Relaxed structures: P42/mnm TiO2(110) on P63/mmc MoTe2(0001)

4 cells of TiO2(110) on 7 of MoTe2(0001), with [001] along [1-100]; the film is strained by +3.8% and −4.3% in the plane and −0.6% along its normal. The learned potential PET-MAD placed the film on the substrate, for up to three pairs of terminations. DFT then relaxed up to 6 Å on each side of the interface, with the rest of the substrate held and the rest of the film rigid, and the same atoms of each slab alone.

The interface (28 Mo, 96 O, 56 Te and 48 Ti atoms), relaxed in r2SCAN+rVV10:
228
Lattice="0 6.1415 0 -12.4104 -3.0708 0 0 0 60.48" pbc="T T F"
Te -10.642 -2.047 7.202
Te -8.87 1.024 7.202
Te -5.324 1.024 7.202
Te -1.778 1.024 7.202
Te -7.097 4.094 7.202
Te -3.551 4.094 7.202
Te -0.005 4.094 7.202
Mo -8.872 -1.023 8.991
Mo -5.326 -1.023 8.991
Mo -10.644 2.048 8.991
Mo -7.099 2.048 8.991
Mo -3.553 2.048 8.991
Mo -0.007 2.048 8.991
Mo -1.78 5.119 8.991
Te -10.643 -2.047 10.785
Te -8.87 1.023 10.785
Te -5.325 1.024 10.785
Te -1.779 1.024 10.785
Te -7.098 4.094 10.785
Te -3.552 4.094 10.785
Te -0.006 4.094 10.785
Te -8.865 -1.024 14.263
Te -5.319 -1.024 14.263
Te -10.637 2.047 14.263
Te -7.092 2.047 14.263
Te -3.546 2.047 14.263
Te 0 2.047 14.263
Te -1.773 5.118 14.263
Mo -10.637 -2.047 16.058
Mo -8.865 1.024 16.058
Mo -5.319 1.024 16.058
Mo -1.773 1.024 16.058
Mo -7.092 4.094 16.058
Mo -3.546 4.094 16.058
Mo 0 4.094 16.058
Te -8.865 -1.024 17.854
Te -5.319 -1.024 17.854
Te -10.637 2.047 17.854
Te -7.092 2.047 17.854
Te -3.546 2.047 17.854
Te 0 2.047 17.854
Te -1.773 5.118 17.854
Te -10.637 -2.047 21.383
Te -8.865 1.024 21.383
Te -5.319 1.024 21.383
Te -1.773 1.024 21.383
Te -7.092 4.094 21.383
Te -3.546 4.094 21.383
Te 0 4.094 21.383
Mo -8.865 -1.024 23.178
Mo -5.319 -1.024 23.178
Mo -10.637 2.047 23.178
Mo -7.092 2.047 23.178
Mo -3.546 2.047 23.178
Mo 0 2.047 23.178
Mo -1.773 5.118 23.178
Te -10.637 -2.047 24.973
Te -8.865 1.024 24.973
Te -5.319 1.024 24.973
Te -1.773 1.024 24.973
Te -7.092 4.094 24.973
Te -3.546 4.094 24.973
Te 0 4.094 24.973
Te -5.314 -1.042 28.347
Te -10.639 2.031 28.348
Te -7.091 2.031 28.346
Te -0.003 2.028 28.349
Te -8.864 -1.039 28.364
Te -3.547 2.033 28.362
Te -1.769 5.104 28.361
Mo -10.651 -2.071 30.142
Mo -12.401 0.997 30.14
Mo -8.865 1.026 30.142
Mo -5.331 0.997 30.138
Mo -1.768 1.013 30.149
Mo -7.075 4.07 30.139
Mo -3.549 4.088 30.148
Te -8.861 -1.038 31.893
Te -10.643 2.029 31.944
Te -7.088 2.029 31.943
Te -3.564 2.031 31.915
Te -1.756 5.101 31.923
Te -5.319 -1.04 31.953
Te 0.001 2.031 31.955
O -8.954 0.459 34.694
O -2.752 0.454 34.688
O -8.957 3.52 34.687
O -2.749 3.526 34.689
Ti -8.957 -1.008 35.721
Ti -8.957 2.063 35.716
Ti -2.75 2.063 35.716
Ti -2.754 5.135 35.718
O -10.894 -1.134 35.817
O -7.019 -1.138 35.818
O -4.682 -1.134 35.846
O -4.691 1.934 35.815
O -0.821 1.934 35.844
O -0.813 5.007 35.821
O -10.888 1.934 35.85
O -7.027 1.938 35.858
Ti -12.057 -2.675 36.153
Ti -12.061 0.397 36.151
Ti -5.859 0.397 36.152
Ti -5.848 3.468 36.156
O -8.957 0.334 37.231
O -2.751 0.345 37.228
O -8.96 3.429 37.227
O -2.757 3.416 37.228
O -12.058 -2.69 37.925
O -12.059 0.379 37.924
O -5.854 0.379 37.924
O -5.85 3.452 37.927
Ti -8.955 0.375 39.061
Ti -2.749 0.376 39.058
Ti -8.958 3.448 39.056
Ti -2.753 3.446 39.058
O -10.19 -1.166 39.166
O -7.723 -1.167 39.163
O -10.189 1.904 39.159
O -7.724 1.905 39.157
O -3.985 1.904 39.161
O -1.519 1.905 39.162
O -3.984 4.976 39.163
O -1.518 4.975 39.159
Ti -12.059 -1.161 39.3
Ti -5.854 -1.161 39.301
Ti -12.059 1.909 39.301
Ti -5.854 1.91 39.301
O -12.06 -2.699 40.443
O -12.06 0.371 40.443
O -5.855 0.372 40.443
O -5.855 3.442 40.443
O -8.955 0.371 41.135
O -2.749 0.371 41.135
O -8.955 3.442 41.135
O -2.749 3.442 41.135
Ti -12.058 -2.7 42.401
O -10.852 -1.16 42.399
Ti -8.955 -1.164 42.401
O -7.06 -1.168 42.402
Ti -12.058 0.371 42.401
Ti -5.853 0.371 42.401
O -10.852 1.91 42.399
Ti -8.955 1.907 42.401
O -7.06 1.903 42.402
O -4.647 1.91 42.399
Ti -2.75 1.907 42.401
O -0.855 1.903 42.402
Ti -5.853 3.442 42.401
O -4.647 4.981 42.399
Ti -2.75 4.978 42.401
O -0.855 4.974 42.402
O -8.958 0.372 43.667
O -2.752 0.371 43.667
O -8.958 3.442 43.667
O -2.752 3.442 43.667
O -12.057 -2.699 44.359
O -12.057 0.371 44.359
O -5.852 0.371 44.359
O -5.852 3.442 44.359
Ti -12.058 -1.164 45.626
O -10.162 -1.168 45.626
O -7.749 -1.16 45.623
Ti -5.852 -1.164 45.626
Ti -8.955 0.371 45.625
Ti -2.75 0.371 45.625
Ti -12.058 1.907 45.626
O -10.162 1.903 45.626
O -7.749 1.91 45.623
Ti -5.852 1.907 45.626
O -3.957 1.903 45.626
O -1.544 1.91 45.623
Ti -8.955 3.442 45.625
Ti -2.75 3.442 45.625
O -3.957 4.974 45.626
O -1.544 4.981 45.623
O -12.06 -2.699 46.891
O -12.06 0.371 46.891
O -5.855 0.372 46.891
O -5.855 3.442 46.891
O -8.955 0.371 47.583
O -2.749 0.371 47.583
O -8.955 3.442 47.583
O -2.749 3.442 47.583
Ti -8.942 -1.162 48.708
Ti -8.942 1.909 48.708
Ti -2.737 1.909 48.708
Ti -2.737 4.98 48.708
O -10.821 -1.167 48.887
O -7.089 -1.167 48.89
O -10.821 1.903 48.887
O -7.089 1.904 48.89
O -4.616 1.903 48.887
O -0.883 1.903 48.89
O -4.616 4.974 48.887
O -0.883 4.974 48.89
Ti -12.044 -2.702 49.006
Ti -12.044 0.369 49.006
Ti -5.839 0.369 49.006
Ti -5.839 3.44 49.006
O -8.956 0.372 50.086
O -2.751 0.372 50.086
O -8.956 3.443 50.086
O -2.751 3.443 50.086
O -12.059 -2.705 50.825
O -12.059 0.365 50.825
O -5.854 0.365 50.825
O -5.854 3.436 50.825
Ti -8.953 0.374 51.846
Ti -2.748 0.374 51.846
Ti -8.953 3.445 51.846
Ti -2.748 3.445 51.846
O -10.124 -1.162 52.176
O -7.785 -1.161 52.183
O -10.124 1.909 52.176
O -7.785 1.91 52.183
O -3.919 1.909 52.176
O -1.58 1.91 52.183
O -3.919 4.979 52.176
O -1.58 4.981 52.183
Ti -12.055 -1.141 52.351
Ti -5.85 -1.141 52.351
Ti -12.055 1.93 52.351
Ti -5.85 1.93 52.351
O -12.054 -2.689 53.364
O -12.054 0.381 53.364
O -5.849 0.381 53.364
O -5.849 3.452 53.364

The strained slab of P42/mnm TiO2(110) alone (96 O and 48 Ti atoms), relaxed in r2SCAN+rVV10:
144
Lattice="0 6.1415 0 -12.4104 -3.0708 0 0 0 32" pbc="T T F"
O -8.956 0.447 6.653
O -2.747 0.447 6.653
O -8.955 3.519 6.651
O -2.751 3.518 6.652
Ti -8.954 -1.02 7.667
Ti -8.955 2.054 7.666
Ti -2.749 2.053 7.668
Ti -2.75 5.123 7.666
O -10.89 -1.139 7.826
O -7.019 -1.137 7.828
O -4.684 -1.135 7.827
O -10.89 1.937 7.826
O -7.02 1.936 7.828
O -4.684 1.933 7.826
O -0.814 1.937 7.827
O -0.815 5.002 7.827
Ti -12.066 -2.681 8.155
Ti -12.048 0.39 8.155
Ti -5.856 0.39 8.155
Ti -5.848 3.46 8.155
O -8.956 0.337 9.207
O -2.748 0.338 9.207
O -8.954 3.41 9.206
O -2.753 3.408 9.207
O -12.059 -2.7 9.924
O -12.056 0.371 9.924
O -5.853 0.371 9.924
O -5.851 3.442 9.924
Ti -8.956 0.366 11.028
Ti -2.75 0.366 11.027
Ti -8.956 3.437 11.027
Ti -2.753 3.437 11.028
O -10.19 -1.176 11.15
O -7.721 -1.175 11.149
O -10.19 1.896 11.15
O -7.721 1.896 11.148
O -3.985 1.895 11.149
O -1.516 1.896 11.148
O -3.985 4.967 11.149
O -1.516 4.965 11.148
Ti -12.059 -1.173 11.3
Ti -5.854 -1.173 11.299
Ti -12.059 1.898 11.3
Ti -5.854 1.897 11.301
O -12.059 -2.709 12.436
O -12.059 0.361 12.436
O -5.854 0.361 12.436
O -5.854 3.432 12.436
O -8.954 0.361 13.128
O -2.748 0.361 13.128
O -8.954 3.432 13.128
O -2.748 3.432 13.128
Ti -12.057 -2.71 14.394
O -10.851 -1.171 14.392
Ti -8.954 -1.174 14.395
O -7.059 -1.178 14.395
Ti -12.057 0.361 14.394
Ti -5.852 0.361 14.394
O -10.851 1.9 14.392
Ti -8.954 1.897 14.395
O -7.059 1.893 14.395
O -4.646 1.9 14.392
Ti -2.749 1.897 14.395
O -0.854 1.893 14.395
Ti -5.852 3.432 14.394
O -4.646 4.971 14.392
Ti -2.749 4.968 14.395
O -0.854 4.963 14.395
O -8.957 0.361 15.66
O -2.752 0.361 15.66
O -8.957 3.432 15.66
O -2.752 3.432 15.66
O -12.056 -2.709 16.352
O -12.056 0.361 16.352
O -5.851 0.361 16.352
O -5.851 3.432 16.352
Ti -12.057 -1.174 17.619
O -10.162 -1.178 17.619
O -7.748 -1.171 17.617
Ti -5.851 -1.174 17.619
Ti -8.954 0.361 17.618
Ti -2.749 0.361 17.618
Ti -12.057 1.897 17.619
O -10.162 1.893 17.619
O -7.748 1.9 17.617
Ti -5.851 1.897 17.619
O -3.956 1.893 17.619
O -1.543 1.9 17.617
Ti -8.954 3.432 17.618
Ti -2.749 3.432 17.618
O -3.956 4.963 17.619
O -1.543 4.971 17.617
O -12.059 -2.709 18.884
O -12.059 0.361 18.884
O -5.854 0.361 18.884
O -5.854 3.432 18.884
O -8.954 0.361 19.577
O -2.748 0.361 19.577
O -8.954 3.432 19.577
O -2.748 3.432 19.577
Ti -8.941 -1.172 20.701
Ti -8.941 1.899 20.701
Ti -2.736 1.899 20.701
Ti -2.736 4.969 20.701
O -10.82 -1.178 20.881
O -7.088 -1.177 20.883
O -10.82 1.893 20.881
O -7.088 1.893 20.883
O -4.615 1.893 20.881
O -0.883 1.893 20.883
O -4.615 4.964 20.881
O -0.883 4.964 20.883
Ti -12.043 -2.712 20.999
Ti -12.043 0.359 20.999
Ti -5.838 0.359 20.999
Ti -5.838 3.43 20.999
O -8.955 0.362 22.079
O -2.75 0.362 22.079
O -8.955 3.433 22.079
O -2.75 3.433 22.079
O -12.058 -2.716 22.818
O -12.058 0.355 22.818
O -5.853 0.355 22.818
O -5.853 3.426 22.818
Ti -8.952 0.364 23.84
Ti -2.747 0.364 23.84
Ti -8.952 3.435 23.84
Ti -2.747 3.435 23.84
O -10.123 -1.172 24.169
O -7.785 -1.171 24.177
O -10.123 1.899 24.169
O -7.785 1.9 24.177
O -3.918 1.899 24.169
O -1.579 1.9 24.177
O -3.918 4.969 24.169
O -1.579 4.971 24.177
Ti -12.055 -1.151 24.345
Ti -5.849 -1.151 24.345
Ti -12.055 1.92 24.345
Ti -5.849 1.92 24.345
O -12.053 -2.7 25.358
O -12.053 0.371 25.358
O -5.848 0.371 25.358
O -5.848 3.442 25.358
